Relaxed structures from a DFT study of interstitial O in GaAlAs2 (P-4m2)

They can include metastable forms and reference structures, such as a clean host or a free molecule. Learned potentials proposed many of the starting structures, and made any amorphous part.

A periodic cell (Al12As24Ga12O, charge -2), relaxed in r2SCAN:
49
Lattice="-4.0142 -8.0284 -5.6691 4.0142 -8.0284 5.6691 -8.0284 4.0142 5.6691" pbc="T T T"
Ga -3.83 -8.039 -5.393
Al -6.086 -5.994 -2.828
As -2.054 -4.206 -1.554
As -2.063 -11.85 -1.542
As -6.028 -8.035 -1.428
As -6.045 -4.013 -1.4
As -1.997 -8.019 -1.143
Ga -0.123 -4.109 -0.064
Ga -3.992 -12.028 -0.021
Ga -0.135 -11.944 -0.044
Ga -8.052 -4.011 0.033
Ga -3.982 -4.042 -0.039
Ga -4.058 -8.027 0.096
Ga 0.004 -8.017 0.167
As -0.165 -13.895 1.379
As -8.014 -6.041 1.425
As -0.167 -2.178 1.39
As -8.028 -1.99 1.432
As -4.057 -2.031 1.415
As -4.058 -10.054 1.471
As -0.002 -10.039 1.499
As -4.054 -5.998 1.48
As 0.008 -5.997 1.501
O -10.352 -4.025 1.717
Al -10.146 -5.589 2.624
Al -10.155 -2.452 2.613
Al -6.049 -2.005 2.843
Al -2.076 -2.044 2.846
Al 1.981 -10.075 2.94
Al -6.058 -10.048 2.877
Al -2.035 -10.039 2.867
Al -6.057 -6.014 2.879
Al -2.03 -6.012 2.865
Al 1.991 -5.979 2.942
As -6.042 -12.061 4.245
As -6.067 -8.025 4.281
As -2.035 -8.022 4.266
As 2.066 -8.031 4.309
As -6.077 -4.002 4.296
As -2.06 -4.019 4.301
As -6.05 -0.006 4.262
Ga -4.043 -8.026 5.7
Ga 0.021 -8.036 5.658
Ga -4.063 -4.013 5.723
Ga -4.023 -0.004 5.683
As -4.071 -6.028 7.127
As -0.052 -6.024 7.084
As -4.051 -1.999 7.132
Al -2.046 -6.024 8.508

A periodic cell (Al12As24Ga12O), relaxed in r2SCAN:
49
Lattice="-4.0142 -8.0284 -5.6691 4.0142 -8.0284 5.6691 -8.0284 4.0142 5.6691" pbc="T T T"
Al -2.003 -10.046 -2.811
Al -5.999 -6.041 -2.84
Al -1.995 -6.027 -2.817
As -1.986 -12.055 -1.411
As -6.028 -8.047 -1.427
As -1.994 -8.038 -1.406
As -6.036 -4.043 -1.412
As -2.008 -4.024 -1.405
Ga -4.021 -8.07 -0.011
Ga -8.016 -8.049 0.017
Ga -12.015 -4.021 0.012
Ga -8.049 -4.013 0.003
Ga -4.023 -4.044 0.001
Ga -0.007 -4.014 0.032
Ga -0.081 -11.926 0.148
Ga -0.012 -8.018 0.055
As 0.029 -14.035 1.418
As -4.008 -10.091 1.386
As -4.006 -6.065 1.412
As -8.04 -6.033 1.422
As -8.033 -2.001 1.424
As -4.026 -2.046 1.431
As 0.004 -6.011 1.463
As -0.003 -2.009 1.452
As -0.056 -9.955 1.563
Al -6.016 -10.364 2.741
Al -6.025 -5.998 2.783
Al -2.02 -2.034 2.847
Al -2.086 -10.028 2.915
Al 2.006 -10.021 2.902
Al -2.017 -6.044 2.856
Al 2.027 -6.043 2.865
Al -6.034 -2.077 2.851
O -5.919 -9.381 4.139
As -6.011 -12.257 4.269
As -2.049 -8.016 4.306
As 2.011 -8.028 4.298
As -6.036 -4.064 4.286
As -2.011 -4.041 4.253
As -6.022 -0.116 4.289
As -6.018 -7.658 4.58
Ga -0.008 -8.053 5.692
Ga 0.016 -4.067 5.658
Ga -4.01 -4.026 5.68
Ga -3.952 -7.9 5.842
As 0.009 -6.061 7.108
As -4.025 -2.033 7.089
As -3.974 -5.935 7.227
Al -1.96 -6.166 8.561

A periodic cell (Al12As24Ga12O, charge -1, atomic moments summing to 0.6 μB), relaxed in r2SCAN:
49
Lattice="-4.0142 -8.0284 -5.6691 4.0142 -8.0284 5.6691 -8.0284 4.0142 5.6691" pbc="T T T"
Al -6.092 -5.99 -2.827
As -2.067 -11.841 -1.513
As -2.057 -4.218 -1.523
As -6.028 -8.036 -1.429
As -6.049 -4.013 -1.394
As -1.997 -8.022 -1.122
Ga -0.102 -4.122 -0.069
Ga -4.008 -12.021 -0.012
Ga -0.121 -11.933 -0.049
Ga -8.055 -4.011 0.031
Ga -3.999 -4.047 -0.031
Ga -4.071 -8.027 0.099
Ga 0.026 -8.017 0.158
Ga -11.855 -4.023 0.252
As -0.175 -13.887 1.377
As -8.011 -6.042 1.433
As -0.172 -2.185 1.386
As -8.027 -1.989 1.439
As -4.057 -2.029 1.417
As -4.061 -10.054 1.482
As -0.01 -10.04 1.506
As -4.055 -5.999 1.487
As 0.006 -6 1.508
O -10.362 -4.023 1.7
Al -10.148 -5.586 2.592
Al -10.159 -2.453 2.584
Al -6.046 -2.004 2.843
Al -2.079 -2.049 2.845
Al 1.986 -10.079 2.92
Al -6.064 -10.043 2.877
Al -2.04 -10.038 2.871
Al -6.057 -6.017 2.883
Al -2.033 -6.014 2.87
Al 1.998 -5.974 2.924
As -6.035 -12.061 4.243
As -6.063 -8.027 4.287
As -2.035 -8.023 4.271
As 2.071 -8.031 4.318
As -6.068 -4 4.297
As -2.064 -4.021 4.305
As -6.041 -0.002 4.263
Ga -4.041 -8.028 5.696
Ga 0.02 -8.037 5.652
Ga -4.062 -4.013 5.722
Ga -4.019 -0.001 5.678
As -4.067 -6.031 7.128
As -0.051 -6.026 7.084
As -4.049 -1.996 7.131
Al -2.044 -6.022 8.502

A periodic cell (Al12As24Ga12O), relaxed in r2SCAN:
49
Lattice="-4.0142 -8.0284 -5.6691 4.0142 -8.0284 5.6691 -8.0284 4.0142 5.6691" pbc="T T T"
Al -6.046 -6.043 -2.861
Al -2.016 -6.02 -2.844
As -6.047 -8.05 -1.456
As -1.985 -8.047 -1.465
As -6.04 -4.032 -1.461
As -2.029 -12.035 -1.408
As -2.017 -4.01 -1.441
Ga -4.002 -8.095 -0.08
Ga -4.039 -4.058 -0.041
Ga -8.024 -4.017 -0.01
Ga -0.034 -3.996 0.019
Ga -0.083 -7.935 0.093
As -4.006 -6.107 1.309
As -0.014 -14.04 1.416
As -4.016 -10.068 1.393
As 0.007 -10.019 1.397
As -8.04 -6.032 1.39
As -8.048 -2.002 1.402
As -4.03 -2.047 1.385
As -0.015 -1.996 1.434
As -0.06 -5.949 1.509
Al -6.001 -6.331 2.683
Al -2.01 -10.048 2.803
Al -10.024 -6.045 2.818
Al -2.041 -2.026 2.825
Al -6.037 -1.924 2.774
Al -5.972 -10.123 2.87
Al -2.101 -6.011 2.858
Al 1.991 -6.002 2.869
O -5.698 -5.227 3.946
As -2.038 -8.042 4.222
As 1.997 -8.031 4.24
As -6.03 -12.108 4.258
As -6.026 -8.187 4.253
As -2.076 -4.005 4.265
As -6.049 0.01 4.26
As -6.011 -3.596 4.555
Ga -0.026 -8.056 5.641
Ga -4.041 -8.012 5.65
Ga -8.031 -8.025 5.652
Ga 4 -8.023 5.674
Ga -0.035 -4.041 5.653
Ga -4.02 0.002 5.652
Ga -3.957 -3.859 5.83
As -0.03 -6.056 7.069
As -4.031 -5.989 7.063
As -3.976 -1.889 7.217
Al -6.022 -6.014 8.49
Al -2.033 -6.042 8.493

A periodic cell (Al12As24Ga12O), relaxed in r2SCAN:
49
Lattice="-4.0142 -8.0284 -5.6691 4.0142 -8.0284 5.6691 -8.0284 4.0142 5.6691" pbc="T T T"
Al -6.01 -6.051 -2.841
O -1.464 -5.189 -1.771
As -5.983 -4.043 -1.461
As -2.002 -12.095 -1.396
As -2.011 -8.161 -1.398
As -6.04 -8.028 -1.398
As -1.963 -3.615 -1.108
Ga -7.996 -4.09 -0.081
Ga -4.018 -8.046 0
Ga -0.016 -7.978 -0.012
Ga -4.074 -3.964 0.093
Ga 0.084 -3.843 0.188
As -8.008 -2.11 1.303
As 0.002 -14.034 1.42
As -4.021 -10.044 1.431
As -0.005 -10.005 1.407
As -8.027 -6.057 1.4
As -4.004 -6.029 1.418
As -0.002 -5.974 1.419
As -4.063 -1.957 1.499
As 0.048 -1.876 1.566
Al -10 -2.293 2.693
Al -6.039 -10.063 2.825
Al -2.001 -10.043 2.829
Al -6.025 -6.037 2.815
Al -1.998 -6.022 2.836
Al 1.995 -6.037 2.845
Al -9.976 -6.091 2.89
Al -6.113 -2.002 2.863
Al -2.022 -1.995 2.876
As -6.035 -12.072 4.225
As -6.034 -8.047 4.22
As -2.011 -8.037 4.235
As -6.041 -4.031 4.233
As -2.008 -4.023 4.249
As 2 -8.015 4.28
As -6.074 0.01 4.275
Ga -4.031 -8.082 5.637
Ga -8.014 -12.021 5.676
Ga -8.013 -8.012 5.677
Ga -0.025 -8.023 5.691
Ga -4.029 -4.043 5.654
Ga -0.005 -4.021 5.683
Ga -4.042 -0.035 5.667
As -4.023 -6.067 7.061
As -0.008 -6.024 7.108
As -4.035 -2.046 7.087
Al -2.033 -6.045 8.5
Al -6.024 -5.936 8.461

A periodic cell (Al12As24Ga12O, charge -2), relaxed in r2SCAN:
49
Lattice="-4.0142 -8.0284 -5.6691 4.0142 -8.0284 5.6691 -8.0284 4.0142 5.6691" pbc="T T T"
Ga -3.985 -8.007 -5.591
Al -2.027 -10.059 -2.776
Al -6.085 -6.063 -2.8
Al -2.014 -6.039 -2.8
As -2.083 -12.071 -1.404
As -2.047 -8.036 -1.407
As -6.096 -4.105 -1.372
As -1.946 -4.1 -1.361
As -5.979 -8.043 -1.35
Ga -4.026 -3.919 -0.061
Ga -8.004 -8.05 0.043
Ga -3.99 -8.071 0.145
Ga 0.015 -4.054 0.072
Ga -8.051 -4.049 0.057
Ga -4.019 -12.051 0.156
As -0.022 -10.065 1.231
As -4.015 -5.982 1.449
As -0.02 -14.02 1.472
As -0.006 -6.075 1.473
As -8.041 -6.05 1.492
As -8.029 -2.021 1.465
As -4.004 -2.017 1.513
As -0.017 -2.023 1.48
As -3.839 -10.059 1.592
Al -5.936 -10.06 2.857
Al -5.999 -6.037 2.875
Al -2.041 -5.989 2.895
Al 2.022 -6.019 2.858
Al -6.013 -2.003 2.885
Al -2.018 -2.022 2.93
Al -1.577 -10.015 3.146
Al 1.525 -10.025 3.151
O -0.028 -9.97 4.115
As -6.027 -12.062 4.298
As -6.024 -8.059 4.265
As -2.146 -7.925 4.333
As 2.099 -7.939 4.311
As -6.004 -4.012 4.27
As -2.005 -4.014 4.348
As -6.015 -0.003 4.309
Ga -0.019 -8.226 5.523
Ga -8.066 -8.067 5.603
Ga -8.042 -4.019 5.627
Ga -4.088 -7.95 5.804
Ga -4.032 -4.083 5.781
As -0.043 -6.119 7.112
As -3.978 -2.018 7.142
As -4.209 -6.014 7.297
Al -2.058 -6.035 8.519

A periodic cell (Al24As48Ga24O, charge -1, atomic moments summing to 0.6 μB), relaxed in r2SCAN:
97
Lattice="8.0284 0 -11.3381 4.0142 12.0426 -5.6691 8.0284 4.0142 11.3381" pbc="T T T"
As 10.011 8.016 -12.753
As 10.059 12.043 -12.779
As 14.092 12.043 -12.492
Ga 12.077 8.054 -11.408
Ga 12.024 12.049 -11.265
As 7.89 2.173 -9.952
As 12.025 6.05 -9.944
As 8.016 6.053 -9.927
As 8.022 10.043 -9.932
As 12.027 10.007 -9.906
As 16.077 14.098 -9.879
Al 9.967 1.563 -8.762
Al 10.025 5.953 -8.507
Al 10.027 10.014 -8.511
Al 14.04 10.024 -8.506
As 10.039 3.838 -7.239
As 6.007 4.027 -7.082
As 6.011 8.027 -7.096
As 10.023 7.993 -7.117
As 14.037 8.02 -7.09
As 6.046 12.042 -7.126
As 10.057 12.043 -7.133
As 14.05 12.043 -7.108
Ga 4.012 3.995 -5.662
Ga 8.091 4.005 -5.747
Ga 11.975 3.995 -5.734
Ga 8.035 8.015 -5.681
Ga 12.021 8.014 -5.676
Ga 8.051 12.049 -5.686
Ga 12.036 12.049 -5.701
Ga 16.057 12.044 -5.689
Ga 4.263 12.05 -5.421
As 4.014 1.998 -4.255
As 8.019 6.001 -4.281
As 12.024 5.997 -4.269
As 3.879 9.873 -4.275
As 8.074 10.011 -4.286
As 12.031 10.048 -4.273
As 16.051 10.043 -4.26
As 12.029 14.051 -4.261
As 16.02 14.057 -4.266
As 8.017 2.048 -4.24
As 4.004 5.992 -4.248
O 5.747 12.047 -3.986
Al 5.958 10.491 -3.097
Al 10.018 6.017 -2.859
Al 10.03 10.029 -2.852
Al 14.029 10.05 -2.869
Al 14.027 14.053 -2.855
Al 6.019 2.034 -2.839
Al 10.031 2.018 -2.836
Al 14.033 5.969 -2.828
Al 6.022 6.089 -2.849
Al 18.053 10.03 -2.841
Al 18.008 14.023 -2.842
As 14 8.038 -1.485
As 6.011 8.183 -1.546
As 1.99 4.011 -1.423
As 10.027 4.024 -1.419
As 6.01 4.053 -1.436
As 10.021 8.023 -1.439
As 10.009 12.041 -1.424
As 14.031 12.049 -1.435
As 14.138 4.019 -1.349
Ga 7.966 8.049 -0.075
Ga 15.99 8.106 -0.058
Ga 4.011 4.039 -0.008
Ga 8.01 4.027 -0.007
Ga 12.074 4.018 -0.038
Ga 12.021 8.025 -0.018
Ga 12.022 12.046 -0.014
Ga 16.036 12.056 -0.006
Ga 8.08 12.042 0.12
As 4.057 2.032 1.384
As 7.992 6.046 1.397
As 11.999 6.022 1.407
As 8.039 9.987 1.448
As 12.035 10.034 1.409
As 12.032 14.055 1.414
Al 6.011 2.016 2.822
Al 5.994 6.021 2.814
Al 10 6.024 2.81
Al 13.993 6.049 2.83
Al 10.033 9.995 2.83
Al 14.04 10.036 2.824
Al 14.042 14.054 2.819
Al 10.048 14.1 2.869
As 6.009 4.02 4.237
As 10.023 4.018 4.232
As 10.012 12.024 4.194
As 10.033 8.009 4.257
Ga 12.051 4.014 5.644
Ga 11.994 11.965 5.62
Ga 8.014 4.019 5.659
Ga 8.014 8.023 5.667
As 8.012 6.021 7.09
Al 10.027 6.015 8.49

A periodic cell (Al24As48Ga24O, charge -2), relaxed in r2SCAN:
97
Lattice="8.0284 0 -11.3381 4.0142 12.0426 -5.6691 8.0284 4.0142 11.3381" pbc="T T T"
As 10.01 8.02 -12.756
As 10.05 12.039 -12.775
As 14.074 12.042 -12.508
Ga 12.093 8.033 -11.419
Ga 12.022 12.043 -11.26
As 7.886 2.157 -9.938
As 8.001 6.048 -9.921
As 12.021 6.044 -9.947
As 8.011 10.042 -9.929
As 12.009 9.993 -9.916
As 16.075 14.095 -9.884
Al 9.968 1.558 -8.75
Al 10.022 5.951 -8.507
Al 10.019 10.01 -8.509
Al 14.025 10.026 -8.517
As 10.021 3.845 -7.248
As 5.993 4.022 -7.086
As 5.996 8.031 -7.099
As 10.013 7.988 -7.118
As 14.02 8.02 -7.099
As 6.034 12.039 -7.123
As 10.041 12.044 -7.138
As 14.038 12.044 -7.114
Ga 8.078 4.007 -5.752
Ga 11.948 4.002 -5.74
Ga 8.023 8.012 -5.679
Ga 12.008 8.017 -5.674
Ga 8.043 12.042 -5.681
Ga 12.024 12.046 -5.703
Ga 16.043 12.043 -5.689
Ga 4.254 12.045 -5.402
As 3.997 1.993 -4.252
As 3.99 5.992 -4.25
As 8.013 5.997 -4.28
As 12.017 5.998 -4.273
As 3.874 9.885 -4.275
As 8.064 10.009 -4.286
As 12.02 10.046 -4.27
As 16.043 10.034 -4.263
As 12.023 14.047 -4.262
As 16.01 14.059 -4.273
As 8.003 2.048 -4.243
O 5.76 12.042 -3.984
Al 5.954 10.484 -3.081
Al 10.012 6.025 -2.858
Al 14.021 10.05 -2.869
Al 14.021 14.047 -2.853
Al 6.009 2.031 -2.841
Al 10.023 2.021 -2.849
Al 14.01 5.973 -2.824
Al 6.013 6.083 -2.841
Al 10.017 10.031 -2.843
Al 18.045 10.032 -2.838
Al 18 14.023 -2.844
As 5.997 8.192 -1.589
As 14.002 8.044 -1.478
As 1.977 4.012 -1.43
As 10.014 4.024 -1.428
As 6.001 4.051 -1.448
As 10.004 8.025 -1.427
As 9.996 12.046 -1.417
As 14.03 12.043 -1.43
As 14.148 4.035 -1.349
Ga 12.069 4.019 -0.058
Ga 7.924 8.036 -0.085
Ga 4.008 4.03 -0.012
Ga 8 4.022 -0.011
Ga 12.018 8.021 -0.017
Ga 15.989 8.092 -0.041
Ga 12.011 12.043 -0.014
Ga 16.041 12.052 -0.001
Ga 8.053 12.045 0.123
As 4.05 2.033 1.381
As 7.987 6.042 1.391
As 11.989 6.012 1.404
As 8.025 9.979 1.441
As 12.025 10.029 1.409
As 12.012 14.049 1.415
Al 6.003 2.015 2.824
Al 5.99 6.012 2.814
Al 9.988 6.021 2.81
Al 13.982 6.045 2.83
Al 10.019 9.998 2.829
Al 14.027 10.037 2.831
Al 14.027 14.056 2.819
Al 10.029 14.119 2.878
As 5.997 4.016 4.247
As 10.017 4.014 4.231
As 9.997 12.027 4.195
As 10.023 8.008 4.257
Ga 12.044 4.013 5.643
Ga 11.98 11.973 5.628
Ga 8.009 4.018 5.663
Ga 8 8.019 5.659
Ga 12.031 8.01 5.681
As 7.994 6.022 7.09
Al 10.011 6.01 8.495

A periodic cell (Al24As48Ga24O), relaxed in r2SCAN:
97
Lattice="8.0284 0 -11.3381 4.0142 12.0426 -5.6691 8.0284 4.0142 11.3381" pbc="T T T"
Al 10.035 10.032 -14.16
As 10.053 12.032 -12.764
As 10.047 8.042 -12.721
As 14.036 12.067 -12.745
Ga 8.02 8.044 -11.325
Ga 12.061 8.064 -11.3
Ga 12.037 12.072 -11.313
Ga 7.954 4.131 -11.194
As 8.047 2.015 -9.936
As 8.033 10.036 -9.914
As 12.041 10.067 -9.891
As 16.047 14.055 -9.904
As 7.987 6.114 -9.8
As 12.086 6.139 -9.773
Al 6.042 1.984 -8.517
Al 10.035 2.028 -8.499
Al 10.028 10.048 -8.486
Al 14.05 10.052 -8.481
Al 10.029 6.056 -8.434
As 6.025 3.971 -7.082
As 10.037 4.023 -7.064
As 6.017 11.829 -7.118
As 10.016 12.054 -7.076
As 14.038 12.057 -7.072
As 6.005 7.963 -7.039
As 10.03 8.063 -7.043
As 14.074 8.07 -7.034
Ga 4.036 12.034 -5.693
Ga 7.991 12.047 -5.686
Ga 16.049 12.044 -5.665
Ga 12.025 12.051 -5.659
Ga 8.024 4.029 -5.647
Ga 12.048 4.029 -5.644
Ga 4 8.038 -5.644
Ga 8.02 8.04 -5.628
Ga 12.048 8.044 -5.635
As 4.026 1.969 -4.291
As 4.025 6.007 -4.25
As 8.013 2.034 -4.217
As 8.029 6.029 -4.214
As 12.055 6.037 -4.217
As 4.007 10.046 -4.229
As 16.054 10.04 -4.234
As 8.023 10.056 -4.222
As 12.04 10.052 -4.224
As 16.053 14.044 -4.234
As 12.03 14.056 -4.24
Al 18.075 10.112 -2.872
Al 5.986 2.015 -2.817
Al 10.029 2.019 -2.817
Al 6.016 6.031 -2.809
Al 10.042 6.026 -2.813
Al 14.073 6.023 -2.81
Al 10.028 10.04 -2.817
Al 14.049 10.042 -2.815
Al 6.014 10.055 -2.817
Al 14.04 14.045 -2.834
O 2.1 2.717 -1.572
As 5.993 4.03 -1.395
As 10.034 4.022 -1.4
As 14.051 4.012 -1.411
As 6.02 8.047 -1.406
As 10.031 8.033 -1.406
As 14.068 8.041 -1.399
As 14.044 12.045 -1.409
As 10.02 12.051 -1.418
As 2.013 4.413 -1.083
Ga 8.016 4.022 0.009
Ga 12.046 4.013 0.015
Ga 8.026 8.033 0.019
Ga 12.043 8.024 0.005
Ga 12.024 12.028 -0.002
Ga 8.016 12.052 0.007
Ga 16.07 16.037 -0.032
Ga 4.092 4.165 0.164
As 3.992 2.034 1.401
As 8.033 6.028 1.441
As 12.049 6.02 1.431
As 8.017 10.045 1.432
As 12.033 10.027 1.431
As 12.029 14.02 1.422
Al 5.995 2.007 2.823
Al 10.043 6.019 2.842
Al 10.026 10.043 2.837
Al 14.044 13.901 2.817
Al 10.028 14.049 2.844
Al 6.072 6.066 2.917
Al 14.004 10.008 2.894
As 6.011 4.006 4.25
As 10.03 4.004 4.244
As 10.037 8.034 4.245
As 10.031 12.044 4.26
Ga 8.016 3.983 5.657
Ga 8.056 8.03 5.696
Ga 12.039 8.007 5.66
As 8.015 5.992 7.067
Al 10.041 5.722 8.394

A periodic cell (Al24As48Ga24O), relaxed in r2SCAN:
97
Lattice="8.0284 0 -11.3381 4.0142 12.0426 -5.6691 8.0284 4.0142 11.3381" pbc="T T T"
Al 10.029 10.042 -14.148
As 9.997 8.045 -12.731
As 10.029 12.053 -12.739
As 14.047 12.055 -12.747
Ga 8.025 0.022 -11.295
Ga 12.024 8.039 -11.332
Ga 12.041 12.056 -11.326
Ga 8.111 8.192 -11.151
As 8.018 2.046 -9.893
As 12.029 6.033 -9.909
As 8.008 6.057 -9.927
As 12.048 10.051 -9.902
As 16.06 14.053 -9.906
As 8.087 10.179 -9.764
Al 6.017 2.02 -8.48
Al 10.026 2.017 -8.491
Al 6.024 6.043 -8.494
Al 10.012 6.023 -8.508
Al 14.059 10.034 -8.501
Al 6.021 10.07 -8.443
Al 10.097 10.087 -8.416
As 6.02 4.037 -7.076
As 10.025 4.023 -7.084
As 6.027 8.043 -7.068
As 10.029 8.028 -7.084
As 14.05 8.022 -7.095
As 14.047 12.047 -7.09
As 6.02 12.074 -7.042
As 10.059 12.09 -7.03
Ga 8.026 4.034 -5.656
Ga 12.031 4.013 -5.669
Ga 12.036 8.012 -5.677
Ga 16.053 12.015 -5.682
Ga 4.029 0.051 -5.631
Ga 4.022 4.048 -5.646
Ga 4.018 8.042 -5.647
Ga 8.035 8.044 -5.643
Ga 8.035 12.064 -5.631
Ga 12.07 12.058 -5.64
As 12.041 10.024 -4.256
As 16.082 9.975 -4.33
As 8.025 2.026 -4.236
As 4.017 2.052 -4.215
As 8.027 6.037 -4.224
As 12.04 6.009 -4.249
As 3.995 6.052 -4.213
As 4.01 10.05 -4.219
As 8.04 10.054 -4.215
As 16.067 14.029 -4.248
As 12.053 14.07 -4.226
Al 14.086 9.738 -2.96
Al 14.066 14.157 -2.855
Al 1.998 2.017 -2.82
Al 6.029 2.026 -2.812
Al 10.035 2.013 -2.832
Al 14.047 5.886 -2.846
Al 6.013 6.038 -2.822
Al 10.042 6.022 -2.828
Al 6.021 10.044 -2.817
Al 10.057 10.034 -2.813
Al 18.016 10.044 -2.826
O 14.38 10.837 -1.698
As 1.993 4.028 -1.414
As 6.013 4.035 -1.406
As 10.032 4.018 -1.413
As 14.041 3.957 -1.369
As 14.034 7.838 -1.442
As 6.013 8.041 -1.403
As 10.03 8.025 -1.41
As 10.046 12.054 -1.403
As 14.077 12.458 -1.082
Ga 3.998 4.025 0.008
Ga 8.022 4.026 0.002
Ga 12.032 4.011 0.018
Ga 8.024 8.031 0.01
Ga 12.051 8.009 -0.017
Ga 16.025 8.048 -0.022
Ga 8.026 12.046 0.006
Ga 11.976 12.127 0.114
As 8.03 6.027 1.436
As 12.046 6.02 1.437
As 8.04 10.042 1.431
As 12.064 10.038 1.404
As 4.014 2.033 1.45
As 12.017 14.119 1.511
Al 6.012 6.021 2.832
Al 10.047 6.033 2.836
Al 10.059 10.03 2.824
Al 6.026 2.016 2.851
Al 10.009 14.031 2.887
As 10.076 8.028 4.228
As 6.018 4.021 4.258
As 10.047 4.061 4.287
As 10.048 12.019 4.26
Ga 8.065 7.992 5.61
Ga 8.019 4.025 5.681
As 8.032 6.02 7.088

A periodic cell (Al24As48Ga24O), relaxed in r2SCAN:
97
Lattice="8.0284 0 -11.3381 4.0142 12.0426 -5.6691 8.0284 4.0142 11.3381" pbc="T T T"
Al 10.033 10.065 -14.153
Al 10.045 6.055 -14.141
As 14.041 12.042 -12.752
As 10.032 8.062 -12.738
As 10.025 12.066 -12.737
Ga 8.039 0.023 -11.317
Ga 8.038 4.047 -11.301
Ga 12.042 8.044 -11.327
Ga 12.036 12.056 -11.326
As 8.038 2.033 -9.892
As 12.06 6.049 -9.885
As 8.031 6.055 -9.889
As 12.049 10.05 -9.903
As 8.02 10.057 -9.907
As 16.076 14.048 -9.934
Al 6.028 2.027 -8.482
Al 10.054 2.009 -8.484
Al 6.017 6.047 -8.488
Al 10.045 6.035 -8.482
Al 10.033 10.034 -8.505
Al 14.074 10.062 -8.513
As 6.021 4.039 -7.077
As 10.046 4.025 -7.073
As 10.035 8.039 -7.077
As 6.012 8.056 -7.081
As 10.035 12.036 -7.096
As 6.021 12.053 -7.081
As 14.101 12.052 -7.121
As 14.066 8.106 -7.048
Ga 4.018 4.036 -5.65
Ga 8.03 4.024 -5.66
Ga 8.017 8.033 -5.669
Ga 12.042 8.041 -5.653
Ga 4.007 8.053 -5.658
Ga 8.024 12.033 -5.671
Ga 12.087 11.993 -5.748
Ga 11.989 4.08 -5.569
Ga 16.066 12.095 -5.645
As 12.093 13.968 -4.352
As 12.051 10.039 -4.25
As 4.021 2.031 -4.227
As 8.04 2.022 -4.236
As 4.01 6.047 -4.232
As 8.032 6.031 -4.235
As 12.036 6.082 -4.171
As 8.029 10.031 -4.24
As 4.012 10.058 -4.229
As 16.067 10.099 -4.215
As 16.045 14.095 -4.208
Al 10.091 13.771 -2.99
Al 6.033 2.008 -2.829
Al 10.061 2.013 -2.847
Al 6.022 6.029 -2.83
Al 10.023 6.014 -2.796
Al 14.053 6.071 -2.766
Al 10.042 9.933 -2.841
Al 6.021 10.034 -2.825
Al 14.047 10.065 -2.822
Al 14.007 14.076 -2.825
Al 2.072 2.074 -2.739
As 6.027 4.021 -1.422
As 10.049 4.004 -1.416
As 14.054 4.037 -1.396
As 2.04 4.077 -1.351
As 6.021 8.03 -1.409
As 10.036 7.988 -1.38
As 14.049 8.084 -1.374
As 10.025 11.894 -1.443
As 14.035 12.072 -1.414
Ga 4.053 4.036 0.04
Ga 8.031 3.982 -0.011
Ga 12.048 4.042 0.021
Ga 8.024 8.019 0.015
Ga 12.043 8.067 0.043
Ga 8.034 12.026 -0.026
Ga 12.016 12.078 -0.021
Ga 16.041 12.067 0.008
As 4.011 1.999 1.416
As 8.042 6 1.424
As 12.049 6.05 1.449
As 8.04 10.036 1.422
As 12.039 10.089 1.446
As 12.026 14.103 1.409
Al 6.047 6.161 2.828
Al 10.038 14.082 2.841
Al 14.03 14.066 2.828
Al 10.036 6.045 2.857
Al 10.031 10.065 2.852
O 6.444 2.917 3.829
As 9.995 4.049 4.276
As 10.039 8.058 4.265
As 10.033 12.078 4.261
As 6.058 4.449 4.58
Ga 12.018 4.036 5.677
Ga 8.051 8.095 5.709
Ga 8.111 4.198 5.862
As 8.088 6.178 7.249

A periodic cell (Al12As24Ga12O), relaxed in r2SCAN:
49
Lattice="-4.0142 -8.0284 -5.6691 4.0142 -8.0284 5.6691 -8.0284 4.0142 5.6691" pbc="T T T"
Al -6.027 -6.047 -2.844
Al -2.015 -6.026 -2.809
As -2 -12.031 -1.389
As -6.052 -8.033 -1.423
As -2.006 -8.013 -1.372
As -6.048 -4.049 -1.423
As -1.99 -4.008 -1.412
Ga -4.029 -4.108 -0.051
Ga -4.046 -8.044 0.014
Ga -11.991 -3.996 0.007
Ga -8.026 -4.035 0.035
Ga -0.015 -8.033 0.074
Ga -0.063 -3.958 0.132
As -3.572 -2.014 1.125
As 0.005 -14.04 1.435
As -4.005 -10.058 1.422
As -7.986 -6.033 1.449
As 0.001 -10.05 1.465
As -4.014 -6.045 1.451
As 0.002 -6.01 1.474
As -8.056 -2.036 1.452
As 0.111 -1.947 1.485
O -4.746 -1.516 2.364
Al -5.996 -10.037 2.849
Al -2.011 -10.06 2.854
Al -9.953 -6.001 2.891
Al -6.006 -6.027 2.873
Al -2.006 -6.04 2.866
Al -1.854 -2.008 2.866
Al -6.234 -1.958 3.074
As -5.986 -12.053 4.242
As 2.124 -7.978 4.16
As -1.997 -8.056 4.259
As -5.99 -8.04 4.269
As -6.056 -4.047 4.312
As -2.013 -4.023 4.256
As -6.141 0.066 4.406
Ga 0.118 -7.986 5.52
Ga -3.987 -8.054 5.713
Ga -8.007 -8.024 5.687
Ga -0.011 -4.059 5.702
Ga -4.02 -4.004 5.689
Ga -4.042 0.004 5.67
As -0.008 -6.094 7.097
As -3.992 -6.03 7.091
As -3.977 -1.986 7.085
Al -2.013 -6.067 8.538
Al -5.991 -6.019 8.502
Al -5.97 -1.948 8.481
